Relaxed point defects in CsAlAs2Se5 (P1)

Each is one defect in a periodic cell, named by the atoms that it adds and removes. Nearby atoms may have rearranged, and its site needn't be the most stable one. Unless it was free, the lattice is the bulk crystal's, which may come from another functional.

Ge in place of one As atom (Al6As11Cs6GeSe30, charge -1), relaxed in r2SCAN:
54
Lattice="6.0774 8.297 -6.3453 3.7259 3.3456 12.4305 7.3152 -8.8762 6.9037" pbc="T T T"
Se 7.389 8.338 -2.742
Al 7.665 3.494 -2.304
Se 5.457 2.856 -1.531
Se 8.532 4.954 -0.596
Cs 5.266 6.588 -0.247
As 8.829 3.386 1.193
Se 6.572 3.092 1.953
Ge 3.522 0.547 2.571
As 8.859 7.144 2.599
Se 9.819 4.922 2.79
Se 4.484 -1.79 2.872
As 10.235 0.226 2.968
Se 11.194 -2.014 3.159
Se 6.659 6.696 3.456
Se 8.031 -0.218 3.789
Al 6.829 1.849 3.984
Al 8.285 -5.093 4.323
Al 13.564 1.492 4.253
Se 9.973 7.865 4.605
Se 4.659 1.244 4.679
Se 11.293 1.003 4.972
Se 6.083 -5.743 5.086
Se 7.792 3.306 5.666
Se 9.119 -3.628 6.039
Cs 4.479 4.825 6.037
Cs 5.84 -1.981 6.336
Cs 11.183 4.643 6.338
As 8.052 1.739 7.455
As 14.747 1.437 7.718
As 9.448 -5.228 7.809
Se 11.053 8.029 8.107
Se 5.778 1.424 8.202
Se 12.47 1.117 8.479
Se 7.187 -5.53 8.585
As 8.082 5.497 8.88
Se 9.029 3.264 9.068
As 9.491 -1.465 9.212
Se 10.441 -3.692 9.407
Se 5.871 5.05 9.71
Se 7.277 -1.916 10.02
Se 12.566 4.751 10.013
Al 6.121 0.175 10.199
Al 12.793 -0.105 10.496
Se 10.581 -0.742 11.238
Se 6.973 1.598 11.916
Se 13.638 1.362 12.21
Se 8.323 -5.288 12.301
Cs 3.76 3.245 12.394
Cs 10.343 2.964 12.655
As 7.293 0.038 13.728
As 13.954 -0.207 13.997
Se 11.678 -0.534 14.729
As 8.691 -3.105 15.505
Se 9.632 -5.34 15.695

Ge in place of one As atom (Al6As11Cs6GeSe30, charge +1), loosely relaxed in r2SCAN:
54
Lattice="6.0774 8.297 -6.3453 3.7259 3.3456 12.4305 7.3152 -8.8762 6.9037" pbc="T T T"
Se 7.304 8.285 -3.038
Al 7.674 3.508 -2.317
Se 5.444 2.921 -1.609
Se 8.509 4.973 -0.6
Cs 5.217 6.528 -0.155
As 8.863 3.388 1.168
Se 6.584 3.028 1.916
As 8.839 7.133 2.597
Se 4.729 -1.76 2.75
Se 9.804 4.91 2.792
As 10.237 0.199 2.987
Se 11.201 -2.015 3.157
Ge 3.494 0.075 3.403
Se 6.634 6.684 3.425
Se 8.043 -0.271 3.865
Al 6.977 1.846 3.935
Al 13.526 1.583 4.247
Al 8.28 -5.086 4.334
Se 9.944 7.865 4.606
Se 4.683 1.434 4.775
Se 11.353 0.889 5.012
Se 6.058 -5.713 5.063
Se 7.726 3.322 5.665
Se 9.137 -3.666 6.08
Cs 11.191 4.603 6.315
Cs 5.905 -2.046 6.459
As 8.036 1.739 7.445
As 14.726 1.415 7.77
As 9.43 -5.247 7.853
Se 11.104 8.14 8.114
Se 5.76 1.435 8.192
Se 12.45 1.143 8.49
Se 7.13 -5.554 8.553
As 8.067 5.512 8.818
Se 9.015 3.283 9.028
As 9.456 -1.472 9.233
Se 10.383 -3.708 9.459
Se 5.873 5.068 9.679
Se 12.57 4.79 9.919
Se 7.247 -1.902 10.066
Al 6.079 0.174 10.19
Al 12.775 -0.116 10.492
Se 10.552 -0.71 11.234
Se 6.983 1.635 11.886
Se 13.656 1.347 12.193
Cs 3.671 3.233 12.178
Se 8.426 -5.348 12.279
Cs 10.455 3.036 12.452
Cs 11.795 -3.833 13.003
As 7.245 0.045 13.641
As 13.938 -0.206 13.989
Se 11.672 -0.472 14.771
As 8.71 -3.068 15.462
Se 9.636 -5.311 15.659

Ge in place of one As atom (Al6As11Cs6GeSe30, atomic moments summing to 0.6 μB), loosely relaxed in r2SCAN:
54
Lattice="6.0774 8.297 -6.3453 3.7259 3.3456 12.4305 7.3152 -8.8762 6.9037" pbc="T T T"
Se 7.348 8.289 -2.888
Al 7.668 3.509 -2.317
Se 5.449 2.897 -1.573
Se 8.501 4.972 -0.596
Cs 5.227 6.552 -0.19
As 8.828 3.399 1.185
Se 6.558 3.069 1.938
As 8.849 7.136 2.592
Se 4.618 -1.806 2.799
Se 9.817 4.914 2.796
Ge 3.545 0.379 2.871
As 10.231 0.209 2.986
Se 11.178 -2.024 3.174
Se 6.647 6.693 3.44
Se 8.031 -0.241 3.834
Al 6.899 1.86 3.966
Al 13.548 1.507 4.246
Al 8.279 -5.091 4.336
Se 9.962 7.861 4.6
Se 4.684 1.325 4.743
Se 11.326 0.925 5.004
Se 6.066 -5.721 5.082
Se 7.787 3.322 5.662
Cs 9.786 11.529 5.944
Se 9.122 -3.653 6.076
Cs 4.498 4.92 6.075
Cs 11.218 4.619 6.333
Cs 5.848 -2.006 6.38
As 8.054 1.758 7.456
As 9.423 -5.25 7.843
As 14.743 1.413 7.753
Se 11.083 8.086 8.101
Se 5.771 1.445 8.187
Se 12.462 1.143 8.49
Se 7.147 -5.534 8.587
As 8.072 5.507 8.849
Se 9.029 3.281 9.066
As 9.479 -1.47 9.219
Se 10.397 -3.71 9.44
Se 5.87 5.06 9.695
Se 7.257 -1.901 10.018
Se 12.565 4.774 9.981
Al 6.098 0.183 10.184
Al 12.78 -0.11 10.494
Se 10.566 -0.739 11.24
Se 6.989 1.624 11.89
Se 13.649 1.351 12.2
Se 8.378 -5.345 12.288
Cs 10.413 3 12.556
As 7.275 0.043 13.671
As 13.945 -0.21 13.994
Se 11.679 -0.504 14.759
As 8.694 -3.08 15.493
Se 9.621 -5.321 15.68
